Relaxed structures from a DFT study of these cases:
- N on O's site with added F near the interface of amorphous SiO2 on amorphous InGaZnO4 (model 2)
- N on O's site near the interface of amorphous SiO2 on amorphous InGaZnO4 (model 2)

They can include metastable forms and reference structures, such as a clean host or a free molecule. Learned potentials proposed many of the starting structures, and made any amorphous part.

A periodic cell (FGa20In20NO149Si35Zn20, charge +2), relaxed in r2SCAN:
246
Lattice="11 0 0 0 11 0 0 0 26.7144" pbc="T T T"
In 8.278 5.908 0.074
O 1.308 7.062 0.125
In 10.914 9.249 0.095
Zn 8.964 1.3 0.234
O 6.988 1.568 0.174
Zn 10.65 3.602 0.556
O 7.192 4.072 0.555
O 6.56 7.03 0.716
O 6.771 9.603 0.832
Zn 5.864 0.272 0.945
Zn 2.837 7.888 1.136
Ga 2.495 10.722 1.064
O 9.658 10.712 1.06
O 9.768 7.983 1.329
Zn 2.277 2.704 1.615
O 4.177 0.229 1.735
O 3.879 6.455 1.727
Zn 10.963 6.498 1.736
O 9.544 2.574 1.849
O 1.5 9.274 1.777
O 0.924 4.333 1.926
O 1.541 1.014 2.123
O 9.069 5.516 2.09
In 8.419 9.367 2.26
Zn 10.478 0.827 2.498
In 7.851 3.604 2.578
In 5.663 6.791 2.632
O 3.53 3.515 2.711
In 2.751 5.389 3.12
O 1.162 6.904 3.285
O 6.624 2.138 3.38
O 7.416 7.772 3.428
Ga 4.528 10.348 3.37
O 6.346 10.331 3.543
O 6.733 5.202 3.629
Ga 1.654 8.726 3.613
O 3.57 8.798 3.558
Zn 4.734 2.442 3.72
In 10.977 3.645 3.654
O 8.876 10.907 3.661
Ga 8.528 6.175 3.826
Zn 1.847 0.926 4.221
O 0.075 1.72 4.248
O 3.79 0.707 4.384
O 9.137 4.22 4.392
Ga 7.302 0.782 4.474
O 4.305 6.289 4.511
O 0.888 10.119 4.606
O 1.575 4.629 4.879
Zn 6.865 8.926 4.946
O 9.631 6.915 5.052
Zn 10.036 0.222 5.22
O 4.535 3.6 5.312
Ga 5.686 5.066 5.256
Ga 3.804 7.801 5.531
In 0.527 6.461 5.569
O 1.931 8.045 5.567
O 5.065 9.145 5.827
O 8.575 1.428 5.875
Ga 2.822 3.719 5.997
O 6.186 0.776 6.062
O 2.316 1.94 6.187
O 6.436 6.534 6.196
O 8.148 9.565 6.205
In 8.938 3.4 6.336
In 4.189 0.207 6.409
O 6.853 4.013 6.495
Ga 1.057 9.597 6.494
O 10.989 0.094 6.936
Zn 6.034 2.44 7.167
O 10.852 3.199 7.163
Ga 0.833 1.665 7.294
O 2.641 10.133 7.347
Zn 7.804 0.234 7.378
O 3.972 7.33 7.412
Zn 5.91 8.1 7.394
O 1.151 6.107 7.529
O 10.768 8.434 7.477
O 3.319 4.387 7.648
Ga 7.29 5.63 7.555
Ga 8.908 8.651 7.578
O 9.001 4.982 7.789
O 4.601 1.461 8.097
Zn 10.976 4.748 8.299
Ga 2.927 6.081 8.382
O 7.689 7.417 8.368
Zn 3.307 2.736 8.725
O 7.277 1.684 8.783
O 5.6 9.432 8.844
In 3.543 9.034 8.88
O 8.411 9.916 8.883
O 1.603 1.868 8.965
Ga 0.412 7.52 9.018
O 6.893 4.911 9.29
O 2.198 7.567 9.462
O 10.424 6.128 9.655
F 1.797 4.918 9.787
Ga 8.7 5.481 9.844
In 5.588 0.668 9.865
O 9.975 1.238 9.933
O 4.321 6.166 9.978
Ga 8.458 2.258 10.128
Zn 9.747 10.337 10.219
In 7.095 8.625 10.3
O 4.104 3.474 10.383
Ga 5.455 4.734 10.36
O 10.993 8.811 10.445
Ga 0.672 1.686 10.489
O 9.191 3.877 10.693
O 3.404 10.016 10.738
N 3.708 1.321 11.022
O 8.191 6.786 11.134
Ga 2.604 4.141 11.233
O 6.09 10.265 11.374
O 7.417 1.772 11.587
Ga 4.016 6.886 11.644
In 1.601 9.52 11.599
O 1.153 3.12 11.663
O 8.663 9.452 11.676
O 0.779 0.478 11.855
O 5.647 7.725 12.027
O 6.012 4.624 12.149
O 3.738 1.391 12.228
Zn 10.459 4.354 12.18
In 9.929 7.777 12.175
O 3.233 5.296 12.526
O 0.136 6.112 12.514
O 2.933 8.022 12.534
In 4.459 9.704 12.702
In 7.561 10.945 12.676
Zn 7.299 3.177 12.869
In 7.119 6.305 12.904
O 0.504 8.849 13.385
In 1.234 1.758 13.476
O 8.526 4.545 13.588
Zn 1.611 6.597 13.57
O 2.576 10.488 13.66
O 8.972 0.618 13.929
O 10.672 3.185 13.929
In 4.553 4.32 13.884
O 8.614 7.398 13.888
O 5.764 10.915 13.983
O 5.826 2.614 14.114
O 2.728 2.96 14.4
O 5.635 6.076 14.433
Si 1.336 9.783 14.443
Si 9.502 3.926 14.79
O 0.349 0.064 14.864
Si 5.655 1.212 14.979
Si 9.7 10.92 15.159
O 2.3 6.432 15.291
Si 8.433 8.014 15.381
O 9.279 9.381 15.386
O 4.256 8.153 15.524
O 8.488 2.987 15.619
O 6.818 8.162 15.575
Si 5.537 7.179 15.652
O 4.24 1.311 15.777
O 1.754 9.009 15.775
Si 3.296 2.614 15.888
O 10.126 4.958 15.889
O 6.8 1.091 16.112
O 4.231 3.979 16.139
Si 2.743 7.748 16.075
O 9.379 0.691 16.532
Si 8.179 1.761 16.622
O 8.904 7.098 16.6
O 2.169 2.41 16.98
O 5.431 6.244 16.973
Si 9.595 5.774 17.203
Si 4.917 4.783 17.429
O 2.834 7.637 17.672
O 6.134 3.89 17.941
O 8.533 4.907 18.05
O 8.117 2.286 18.141
O 10.72 6.262 18.247
O 0.442 0.971 18.28
Si 1.707 1.978 18.467
Si 7.595 3.735 18.631
O 3.785 4.883 18.555
O 1.261 3.318 19.239
Si 2.746 8.022 19.231
O 2.895 1.195 19.263
O 9.87 9.878 19.305
O 3.182 9.551 19.508
Si 10.796 0.201 19.55
Si 0.009 6.703 19.788
O 1.256 7.723 19.766
Si 3.911 5.461 20.079
O 3.729 7.055 20.063
O 7.512 3.779 20.237
Si 2.671 10.899 20.241
O 9.898 1.259 20.399
O 9.827 7.55 20.518
O 1.079 10.78 20.467
O 5.385 5.213 20.612
O 0.292 5.338 20.631
Si 1.32 4.084 20.662
Si 9.364 9.092 20.669
O 2.801 4.678 20.944
O 7.771 9.114 21.017
Si 6.551 4.427 21.372
O 3.372 0.13 21.672
Si 9.396 0.704 21.838
O 1.028 2.968 21.798
O 7.778 0.613 21.938
O 9.907 10.114 21.876
O 5.854 3.258 22.249
O 5.635 9.977 22.21
Si 7.232 10.088 22.221
O 7.336 5.5 22.258
Si 4.395 10.772 22.861
O 10.01 1.68 22.968
Si 0.45 2.398 23.179
O 9.6 5.057 23.427
O 8.8 7.462 23.383
Si 8.23 5.939 23.519
O 4.979 1.111 23.561
Si 5.334 2.679 23.64
O 7.791 9.785 23.725
O 1.338 1.312 24.019
O 3.701 9.866 24.017
O 3.946 3.392 24.171
O 0.486 3.604 24.256
O 0.89 6.139 24.41
Si 8.821 8.723 24.393
Si 10.743 5 24.531
O 6.484 2.961 24.763
O 7.49 5.704 24.908
O 3.139 7.422 24.939
O 10.244 9.257 24.878
Si 3.928 8.816 25.219
O 5.521 8.522 25.366
Si 2.029 6.4 25.524
Si 1.121 1.371 25.627
Si 3.454 3.551 25.695
O 8.096 8.209 25.793
O 2.757 4.982 25.94
O 10.158 5.037 26.076
O 10.702 1.945 26.172
O 2.334 2.415 26.235
O 1.391 10.912 26.269
Si 6.355 3.012 26.374
Si 6.647 8.365 26.496
O 4.741 3.202 26.657
O 3.483 9.344 26.686

A periodic cell (FGa20In20NO149Si35Zn20), relaxed in r2SCAN:
246
Lattice="11 0 0 0 11 0 0 0 26.7144" pbc="T T T"
In 8.379 6.013 0.097
In 10.964 9.187 0.059
O 6.984 1.639 0.207
Zn 9.029 1.314 0.251
Zn 10.722 3.683 0.541
O 7.207 4.142 0.544
O 6.592 7.088 0.686
O 6.754 9.661 0.886
Zn 5.867 0.349 0.977
O 9.71 10.696 1.038
Ga 2.508 10.668 1.089
Zn 2.671 7.74 1.164
O 9.666 7.967 1.246
O 3.907 6.391 1.629
Zn 2.386 2.62 1.697
O 4.197 0.185 1.779
O 9.585 2.575 1.81
O 1.458 9.287 1.794
O 1.065 4.17 1.912
O 9.053 5.491 2.052
O 1.591 0.964 2.201
Zn 10.658 6.744 2.325
In 8.421 9.387 2.265
Zn 10.529 0.806 2.509
In 7.857 3.555 2.53
In 5.66 6.771 2.568
O 3.591 3.441 2.87
O 1.441 6.94 2.933
In 2.801 5.335 3.09
O 6.636 2.113 3.421
O 7.405 7.771 3.4
Ga 4.541 10.375 3.439
In 0.024 3.627 3.599
O 6.729 5.154 3.589
Ga 1.675 8.692 3.625
O 8.895 10.929 3.619
O 3.577 8.834 3.665
Ga 8.425 6.121 3.799
O 6.339 10.319 3.759
Zn 4.801 2.464 3.968
Zn 1.852 0.911 4.338
O 0.069 1.722 4.304
O 9.148 4.18 4.27
O 9.988 6.945 4.317
O 4.409 6.3 4.379
O 3.82 0.71 4.504
Ga 7.318 0.776 4.538
O 0.884 10.081 4.613
O 1.516 4.659 4.923
Zn 6.881 8.777 5.07
Zn 10.024 0.128 5.237
Ga 5.736 5.164 5.301
O 4.572 3.693 5.525
Ga 3.758 7.729 5.483
O 1.841 7.88 5.49
In 0.272 6.395 5.838
O 8.59 1.39 5.86
Ga 2.762 3.717 6.035
O 6.756 6.648 5.978
O 5.073 9.028 5.961
O 6.152 1.008 6.241
In 9.06 3.356 6.2
O 8.245 9.651 6.165
O 2.252 1.921 6.27
In 4.324 0.06 6.488
O 7.061 4.152 6.486
Ga 1.058 9.495 6.458
O 9.557 5.362 6.84
O 4.123 6.7 7.046
O 10.996 10.993 6.964
O 2.675 9.945 7.21
Ga 7.806 5.796 7.329
Zn 7.769 0.3 7.436
Ga 0.812 1.553 7.433
Zn 6.154 2.691 7.384
Zn 5.778 7.736 7.443
O 10.77 8.328 7.418
O 10.65 2.974 7.535
Ga 8.937 8.774 7.614
O 1.234 6.104 7.66
O 2.945 4.149 7.79
Zn 0.135 4.62 8.333
O 7.874 7.426 8.275
Ga 3.036 5.999 8.37
O 4.397 0.657 8.566
Zn 3.383 2.439 8.635
O 7.415 1.765 8.759
O 8.314 9.95 8.925
Ga 0.528 7.441 9.011
O 5.438 8.753 8.986
O 1.672 1.629 9.088
O 5.205 3.198 9.103
O 7.365 5.005 9.076
In 3.554 9.527 9.054
O 2.373 7.686 9.35
O 10.423 6.017 9.487
O 10.007 1.119 9.923
F 1.824 4.846 9.948
O 4.332 5.863 9.866
Ga 5.771 4.708 9.993
Ga 8.598 2.25 10.082
Ga 8.825 5.494 10.11
In 5.595 1.385 10.224
In 6.971 8.635 10.34
Zn 9.675 10.253 10.288
O 10.893 8.662 10.439
Ga 0.672 1.513 10.59
O 9.261 3.821 10.806
O 3.076 10.297 10.853
O 8.258 6.814 11.22
Ga 2.648 3.86 11.25
O 5.855 10.542 11.294
Ga 3.981 6.871 11.441
O 7.441 1.768 11.514
In 1.464 9.358 11.647
N 4.044 2.545 11.662
O 1.051 3.007 11.692
O 8.511 9.432 11.718
O 6.2 4.546 11.834
O 5.678 7.567 11.775
O 0.583 0.326 11.966
Zn 10.557 4.265 12.323
In 9.875 7.734 12.317
O 3.354 1.503 12.414
O 3.212 5.279 12.365
O 2.816 7.911 12.382
O 0.11 6.075 12.505
In 4.148 10.531 12.642
In 7.434 10.937 12.668
Zn 7.433 3.179 12.815
In 7.001 6.273 12.846
In 4.551 4.024 13.434
Zn 1.745 6.471 13.436
In 1.343 1.681 13.481
O 0.4 8.822 13.452
O 8.572 4.466 13.658
O 8.529 7.269 13.915
O 2.374 10.592 13.86
O 8.744 0.612 14.04
O 5.727 10.993 14.029
O 5.979 2.635 14.127
O 10.713 3.096 14.052
O 5.492 5.91 14.291
O 2.664 3.11 14.426
Si 1.153 9.767 14.555
Si 9.532 3.861 14.871
Si 5.665 1.295 15.027
O 0.128 10.978 14.985
Si 9.5 10.863 15.23
O 2.026 6.377 15.299
Si 8.258 7.925 15.372
O 4.084 7.973 15.449
O 6.64 8.05 15.431
O 9.051 9.319 15.374
Si 5.381 7.024 15.506
O 4.184 1.383 15.679
O 8.552 2.944 15.767
O 1.639 8.965 15.843
Si 3.269 2.709 15.868
O 10.104 4.971 15.929
Si 2.585 7.649 16.058
O 4.261 3.95 16.21
O 6.692 1.173 16.259
O 8.719 7.046 16.629
O 9.201 0.557 16.655
Si 8.124 1.746 16.747
O 5.431 6.195 16.898
O 2.144 2.415 16.956
Si 9.545 5.789 17.217
Si 4.926 4.767 17.441
O 2.758 7.57 17.666
O 6.151 3.931 18.036
O 8.584 4.883 18.14
O 10.669 6.369 18.223
O 0.418 0.995 18.262
O 8.088 2.276 18.268
Si 1.694 1.996 18.438
O 3.803 4.914 18.58
Si 7.603 3.751 18.718
O 2.873 1.206 19.247
O 1.262 3.338 19.221
Si 2.707 8.025 19.202
O 9.842 9.901 19.301
O 3.147 9.563 19.447
Si 10.779 0.22 19.53
Si 10.975 6.739 19.776
O 1.228 7.75 19.788
Si 3.902 5.504 20.089
O 3.705 7.098 20.062
Si 2.65 10.9 20.211
O 7.521 3.843 20.324
O 9.905 1.287 20.391
O 1.059 10.78 20.439
O 9.797 7.578 20.529
Si 1.307 4.108 20.641
O 0.26 5.35 20.584
O 5.369 5.284 20.656
Si 9.339 9.122 20.669
O 2.776 4.725 20.943
O 7.745 9.164 21.012
Si 6.535 4.507 21.423
O 3.344 0.115 21.65
Si 9.4 0.736 21.829
O 1.025 2.981 21.771
O 7.779 0.669 21.908
O 9.893 10.142 21.868
O 5.621 10.046 22.213
Si 7.217 10.154 22.21
O 5.832 3.333 22.282
O 7.296 5.592 22.313
Si 4.364 10.822 22.863
O 10.033 1.689 22.964
Si 0.471 2.418 23.171
O 9.602 5.127 23.389
O 8.799 7.545 23.386
O 4.924 1.187 23.526
Si 8.246 6.018 23.541
Si 5.299 2.745 23.662
O 7.787 9.871 23.706
O 1.376 1.359 24.025
O 3.697 9.947 24.051
O 3.928 3.474 24.194
O 0.489 3.644 24.211
O 0.927 6.169 24.248
Si 8.82 8.818 24.387
Si 10.769 5.053 24.476
O 6.458 2.992 24.78
O 3.231 7.451 24.783
O 7.549 5.782 24.948
O 10.246 9.348 24.854
Si 3.93 8.854 25.227
Si 2.041 6.517 25.369
O 5.536 8.633 25.377
Si 1.162 1.418 25.643
Si 3.431 3.658 25.718
O 8.09 8.338 25.783
O 2.709 5.088 25.9
O 10.217 5.088 26.022
O 10.736 1.996 26.154
O 2.356 2.484 26.253
O 1.444 10.967 26.284
Si 6.349 3.085 26.394
Si 6.652 8.445 26.511
O 1.286 7.312 26.56
O 4.733 3.323 26.675
O 3.444 9.28 26.708

A periodic cell (FGa20In20NO149Si35Zn20, charge +1, net moment 1 μB), relaxed in r2SCAN:
246
Lattice="11 0 0 0 11 0 0 0 26.7144" pbc="T T T"
O 3.447 9.25 0.009
In 8.365 5.982 0.076
In 10.957 9.172 0.052
Zn 9.024 1.304 0.244
O 6.983 1.62 0.197
Zn 10.733 3.671 0.532
O 7.207 4.12 0.543
O 6.59 7.058 0.691
Zn 5.855 0.315 0.92
O 6.749 9.632 0.882
O 9.704 10.687 1.033
Ga 2.506 10.646 1.084
Zn 2.664 7.716 1.161
O 9.669 7.963 1.254
O 3.908 6.374 1.639
Zn 2.405 2.606 1.689
O 4.198 0.178 1.758
O 9.597 2.566 1.817
O 1.455 9.27 1.797
O 1.08 4.159 1.903
O 9.053 5.481 2.041
O 1.594 0.952 2.194
Zn 10.667 6.734 2.309
In 8.422 9.377 2.259
Zn 10.537 0.795 2.492
In 7.867 3.55 2.528
In 5.662 6.76 2.572
O 3.575 3.418 2.909
O 1.441 6.923 2.941
In 2.799 5.32 3.089
O 6.646 2.121 3.432
O 7.404 7.761 3.408
Ga 4.546 10.365 3.41
In 0.032 3.612 3.581
O 6.741 5.153 3.605
Ga 1.675 8.682 3.62
O 8.9 10.918 3.617
O 3.58 8.828 3.671
Ga 8.441 6.118 3.778
O 6.338 10.31 3.762
Zn 4.814 2.459 3.979
Zn 1.864 0.9 4.309
O 0.09 1.717 4.312
O 9.168 4.178 4.27
O 9.992 6.94 4.321
O 4.414 6.283 4.393
O 3.823 0.701 4.481
Ga 7.331 0.768 4.516
O 0.888 10.075 4.612
O 1.524 4.646 4.935
Zn 6.877 8.771 5.066
Zn 10.048 0.132 5.218
Ga 5.75 5.162 5.305
Ga 3.749 7.714 5.48
O 1.837 7.869 5.488
O 4.6 3.676 5.57
O 8.601 1.381 5.844
In 0.287 6.375 5.823
Ga 2.772 3.714 6.045
O 6.739 6.651 6.034
O 5.071 9.006 5.97
O 6.156 1 6.229
In 9.08 3.345 6.191
O 8.232 9.628 6.178
O 2.285 1.911 6.296
In 4.328 0.031 6.443
O 7.091 4.154 6.478
Ga 1.056 9.489 6.452
O 9.574 5.347 6.865
O 10.993 10.988 6.965
O 4.09 6.693 7.06
O 2.675 9.933 7.199
Zn 6.123 2.702 7.306
Ga 7.814 5.784 7.339
Zn 7.79 0.295 7.395
Ga 0.821 1.544 7.424
Zn 5.75 7.712 7.447
O 10.776 8.329 7.422
O 10.645 2.953 7.56
Ga 8.941 8.76 7.617
O 1.229 6.099 7.67
O 2.921 4.133 7.813
Zn 0.108 4.625 8.32
O 7.962 7.382 8.341
Ga 3.02 5.98 8.383
O 4.414 0.596 8.521
Zn 3.396 2.389 8.582
O 7.463 1.766 8.736
O 8.305 9.95 8.922
Ga 0.53 7.444 8.998
O 5.441 8.683 9.017
In 3.569 9.505 9.026
O 1.688 1.596 9.084
O 5.214 3.161 9.063
O 7.346 4.993 9.094
O 2.369 7.7 9.364
O 10.463 6.013 9.534
O 4.308 5.812 9.899
O 10.017 1.138 10.001
Ga 5.756 4.655 10.005
F 1.856 4.865 10.02
In 5.714 1.279 10.063
Ga 8.62 2.293 10.078
Ga 8.816 5.549 10.072
Zn 9.687 10.26 10.248
In 7.007 8.616 10.342
O 10.903 8.683 10.432
Ga 0.707 1.529 10.591
O 9.275 3.868 10.786
O 3.132 10.298 10.851
O 8.274 6.837 11.234
N 3.975 2.307 11.308
Ga 2.727 3.865 11.269
O 5.92 10.514 11.271
Ga 4.04 6.849 11.447
O 7.422 1.815 11.493
In 1.509 9.338 11.592
O 1.12 3.012 11.719
O 8.55 9.457 11.716
O 5.702 7.58 11.812
O 6.097 4.579 11.867
O 0.689 0.35 11.978
Zn 10.604 4.313 12.22
O 3.529 1.598 12.339
In 9.875 7.787 12.326
O 2.839 7.866 12.357
O 3.273 5.201 12.454
O 0.094 6.116 12.555
In 4.217 10.482 12.614
In 7.487 10.985 12.635
Zn 7.276 3.233 12.782
In 7.041 6.267 12.859
Zn 1.721 6.538 13.441
O 0.466 8.857 13.42
In 1.189 1.72 13.53
O 8.428 4.553 13.637
In 4.455 4.343 13.911
O 8.513 7.36 13.938
O 2.481 10.605 13.851
O 5.747 0.093 13.973
O 8.839 0.653 13.97
O 10.62 3.199 13.971
O 5.821 2.746 14.126
O 5.55 6.096 14.386
O 2.606 3.024 14.467
Si 1.236 9.799 14.512
Si 9.445 3.963 14.806
O 0.219 0.05 14.927
Si 5.644 1.358 15.009
O 2.258 6.393 15.246
Si 9.573 10.931 15.185
Si 8.32 8.017 15.405
O 9.158 9.388 15.362
Si 5.442 7.187 15.626
O 4.154 8.145 15.562
O 6.711 8.184 15.576
O 8.499 3.014 15.7
O 4.202 1.388 15.753
O 1.637 8.959 15.807
Si 3.221 2.658 15.917
O 10.054 5.036 15.88
Si 2.647 7.702 16.071
O 6.731 1.203 16.18
O 4.174 4.005 16.172
O 9.268 0.661 16.586
Si 8.142 1.804 16.689
O 8.803 7.148 16.656
O 5.396 6.242 16.946
O 2.123 2.4 17.018
Si 9.532 5.821 17.211
Si 4.881 4.801 17.448
O 2.718 7.576 17.675
O 6.098 3.911 17.968
O 8.491 4.938 18.068
O 8.089 2.32 18.21
O 10.67 6.296 18.249
O 0.394 0.969 18.295
Si 1.655 1.977 18.5
O 3.756 4.902 18.579
Si 7.559 3.776 18.668
O 1.216 3.332 19.246
Si 2.671 8.018 19.222
O 2.841 1.198 19.3
O 9.81 9.879 19.308
O 3.113 9.553 19.468
Si 10.745 0.193 19.56
Si 10.948 6.71 19.799
O 1.194 7.732 19.8
Si 3.865 5.488 20.1
O 3.673 7.08 20.063
O 7.48 3.851 20.27
Si 2.616 10.881 20.252
O 9.866 1.263 20.409
O 9.755 7.551 20.521
O 1.025 10.757 20.471
O 0.233 5.337 20.629
O 5.34 5.264 20.642
Si 1.273 4.092 20.673
Si 9.301 9.096 20.675
O 2.749 4.703 20.954
O 7.709 9.14 21.018
Si 6.517 4.497 21.405
O 3.311 0.091 21.686
O 1.001 2.95 21.785
O 7.748 0.643 21.929
Si 9.368 0.708 21.85
O 9.86 10.112 21.875
O 5.591 10.018 22.226
Si 7.186 10.125 22.223
O 5.831 3.318 22.27
O 7.294 5.577 22.285
Si 4.348 10.805 22.886
O 10.011 1.657 22.983
Si 0.448 2.388 23.186
O 9.59 5.101 23.383
O 8.793 7.521 23.379
O 4.921 1.175 23.528
Si 8.233 5.995 23.526
Si 5.298 2.732 23.655
O 7.762 9.835 23.717
O 1.364 1.334 24.031
O 3.688 9.941 24.084
O 3.927 3.463 24.187
O 0.472 3.62 24.219
O 0.916 6.146 24.247
Si 8.809 8.79 24.386
Si 10.756 5.032 24.472
O 6.455 2.98 24.773
O 3.219 7.432 24.785
O 7.528 5.754 24.929
O 10.232 9.331 24.85
Si 3.925 8.828 25.238
Si 2.029 6.495 25.369
O 5.53 8.6 25.379
Si 1.162 1.395 25.648
Si 3.429 3.64 25.712
O 8.088 8.296 25.784
O 2.701 5.067 25.9
O 10.204 5.07 26.018
O 10.74 1.977 26.164
O 2.36 2.46 26.252
O 1.441 10.94 26.283
Si 6.346 3.068 26.387
Si 6.649 8.412 26.51
O 1.276 7.288 26.564
O 4.73 3.307 26.673

A periodic cell (FGa20In20NO149Si35Zn20, charge +2), relaxed in r2SCAN:
246
Lattice="11 0 0 0 11 0 0 0 26.7144" pbc="T T T"
In 8.352 5.907 0.03
O 3.477 9.223 0.027
In 10.969 9.162 0.056
Zn 9.031 1.295 0.232
O 6.994 1.57 0.21
Zn 10.764 3.652 0.525
O 7.232 4.062 0.53
O 6.607 6.998 0.687
Zn 5.861 0.246 0.889
O 6.771 9.576 0.886
O 9.711 10.688 1.028
Ga 2.53 10.62 1.078
Zn 2.675 7.696 1.161
O 9.713 7.989 1.298
O 3.931 6.366 1.64
Zn 2.436 2.603 1.663
O 4.212 0.173 1.759
O 9.634 2.56 1.832
O 1.477 9.258 1.806
O 1.111 4.159 1.89
O 9.071 5.478 2.013
O 1.6 0.949 2.168
Zn 10.708 6.714 2.278
In 8.454 9.386 2.269
Zn 10.551 0.799 2.474
In 7.903 3.552 2.53
In 5.686 6.767 2.567
O 3.578 3.4 2.924
O 1.466 6.908 2.957
In 2.831 5.312 3.086
O 7.424 7.775 3.413
Ga 4.571 10.378 3.416
O 6.676 2.15 3.459
In 0.072 3.614 3.57
O 6.782 5.171 3.606
Ga 1.682 8.677 3.621
O 8.942 10.942 3.626
Ga 8.479 6.137 3.739
O 3.596 8.843 3.68
O 6.365 10.335 3.762
Zn 4.843 2.475 3.984
Zn 1.9 0.87 4.211
O 9.216 4.184 4.268
O 10.021 6.94 4.32
O 0.18 1.747 4.363
O 4.449 6.297 4.388
O 3.828 0.719 4.48
Ga 7.369 0.786 4.513
O 0.91 10.091 4.61
O 1.564 4.649 4.95
Zn 6.891 8.792 5.063
Zn 10.108 0.183 5.216
Ga 5.783 5.179 5.288
Ga 3.768 7.75 5.447
O 1.853 7.893 5.484
O 4.638 3.696 5.581
O 8.634 1.397 5.85
In 0.329 6.378 5.809
O 5.087 9.043 5.97
Ga 2.818 3.762 6.074
O 6.731 6.693 6.067
O 6.173 1.021 6.247
In 9.138 3.357 6.193
O 8.238 9.628 6.191
In 4.327 0.073 6.448
O 7.132 4.167 6.434
O 2.436 1.948 6.476
Ga 1.094 9.527 6.453
O 9.606 5.357 6.883
O 0.045 0.045 6.977
O 4.072 6.738 7.034
O 2.705 9.953 7.223
Zn 6.147 2.741 7.289
Ga 7.832 5.802 7.285
Zn 7.815 0.323 7.379
Zn 5.712 7.733 7.435
O 10.829 8.399 7.431
Ga 0.869 1.589 7.463
O 10.695 2.999 7.598
Ga 8.997 8.776 7.604
O 1.209 6.142 7.685
O 2.978 4.21 7.836
Zn 0.046 4.714 8.38
Ga 3.004 6.047 8.36
O 8.151 7.341 8.39
Zn 3.402 2.4 8.498
O 4.436 0.581 8.553
O 7.498 1.811 8.736
O 8.354 9.991 8.896
O 7.293 5.058 9.01
Ga 0.567 7.54 9.015
In 3.613 9.524 9.046
O 5.205 3.137 9.094
O 5.478 8.618 9.059
O 1.713 1.629 9.164
O 2.41 7.735 9.361
O 10.488 6.154 9.625
Ga 5.736 4.7 9.929
Ga 8.736 5.814 9.924
O 4.292 5.865 9.886
In 5.783 1.249 10.025
F 1.813 4.95 10.016
O 9.97 1.264 10.15
Ga 8.583 2.455 10.096
Zn 9.74 10.357 10.203
In 7.082 8.769 10.318
O 10.994 8.836 10.433
Ga 0.678 1.662 10.631
O 9.238 4.072 10.647
O 3.327 10.27 10.935
O 8.146 6.998 11.205
O 6.072 10.524 11.22
Ga 2.674 3.963 11.262
N 3.938 2.282 11.39
Ga 4.005 6.853 11.424
O 7.362 1.981 11.514
In 1.567 9.53 11.642
O 8.627 9.587 11.706
O 1.075 3.14 11.751
O 6.059 4.775 11.756
O 0.809 0.506 12.045
O 5.52 7.854 12.02
Zn 10.501 4.464 12.087
O 3.51 1.601 12.274
O 2.819 7.898 12.333
In 9.841 7.911 12.3
O 3.234 5.26 12.449
In 7.572 0.145 12.617
O 10.99 6.212 12.611
In 4.472 9.78 12.637
Zn 6.957 3.377 12.82
In 6.975 6.369 12.864
Zn 1.642 6.659 13.376
O 0.45 8.898 13.394
In 0.9 1.88 13.61
O 8.256 4.683 13.592
O 5.756 0.127 13.843
O 9.108 0.673 13.837
O 2.662 10.3 13.773
O 10.46 3.366 13.87
O 8.453 7.486 13.927
O 5.553 2.83 14.103
In 4.037 4.68 14.258
O 5.552 6.146 14.447
O 2.486 2.978 14.52
Si 1.342 9.732 14.488
Si 9.281 4.085 14.732
Si 5.561 1.378 14.9
O 0.374 0.031 14.962
O 2.517 6.278 15.108
Si 9.69 10.965 15.144
Si 8.345 8.087 15.429
O 9.167 9.468 15.375
O 8.354 3.078 15.57
O 4.152 1.289 15.714
Si 5.489 7.185 15.73
O 4.203 8.157 15.654
O 6.742 8.189 15.714
O 1.612 8.754 15.735
O 9.949 5.07 15.848
Si 3.152 2.523 15.935
O 6.715 1.209 16.026
Si 2.712 7.604 16.061
O 4.044 3.913 16.276
O 9.316 0.796 16.463
Si 8.1 1.848 16.569
O 8.902 7.24 16.662
O 2.053 2.24 17.022
O 5.331 6.155 16.981
Si 9.46 5.831 17.207
Si 4.804 4.725 17.522
O 2.678 7.417 17.655
O 6.006 3.808 18
O 8.312 4.995 17.972
O 8.081 2.345 18.1
O 0.337 0.877 18.332
O 10.603 6.156 18.285
Si 1.606 1.874 18.529
Si 7.505 3.761 18.625
O 3.688 4.846 18.645
Si 2.622 7.916 19.203
O 2.799 1.098 19.314
O 1.218 3.257 19.251
O 9.763 9.788 19.339
O 3.051 9.459 19.403
Si 10.703 0.095 19.6
Si 10.904 6.609 19.822
O 1.142 7.636 19.762
O 3.621 7.017 20.09
O 7.476 3.827 20.227
Si 3.828 5.428 20.166
Si 2.58 10.768 20.245
O 9.835 1.177 20.444
O 9.725 7.459 20.549
O 0.992 10.644 20.488
Si 1.257 4.003 20.691
O 0.215 5.246 20.654
O 5.319 5.218 20.663
Si 9.27 9.005 20.713
O 2.722 4.626 21.016
O 7.682 9.05 21.059
Si 6.532 4.462 21.39
O 3.292 10.954 21.67
O 0.973 2.842 21.776
Si 9.345 0.626 21.89
O 9.836 10.027 21.906
O 7.725 0.563 21.964
O 7.33 5.554 22.234
O 5.878 3.28 22.271
O 5.574 9.934 22.258
Si 7.166 10.045 22.26
Si 4.33 10.742 22.884
O 9.995 1.578 23.018
Si 0.433 2.317 23.195
O 9.606 5.054 23.364
O 8.825 7.473 23.384
O 4.891 1.141 23.468
Si 8.25 5.949 23.497
Si 5.309 2.683 23.638
O 7.747 9.763 23.754
O 1.366 1.279 24.037
O 3.688 9.914 24.116
O 3.952 3.433 24.179
O 0.48 3.572 24.201
O 0.931 6.103 24.252
Si 8.825 8.735 24.398
Si 10.77 4.988 24.455
O 6.461 2.891 24.772
O 3.229 7.398 24.806
O 7.516 5.688 24.883
O 10.237 9.304 24.86
Si 3.943 8.791 25.253
Si 2.038 6.457 25.379
O 5.549 8.557 25.389
Si 1.176 1.358 25.652
Si 3.45 3.607 25.702
O 8.117 8.21 25.797
O 2.713 5.027 25.904
O 10.207 5.028 26
O 10.761 1.952 26.174
O 2.381 2.422 26.245
O 1.453 10.903 26.289
Si 6.356 3.01 26.383
Si 6.672 8.357 26.513
O 1.282 7.249 26.577
O 4.745 3.272 26.672
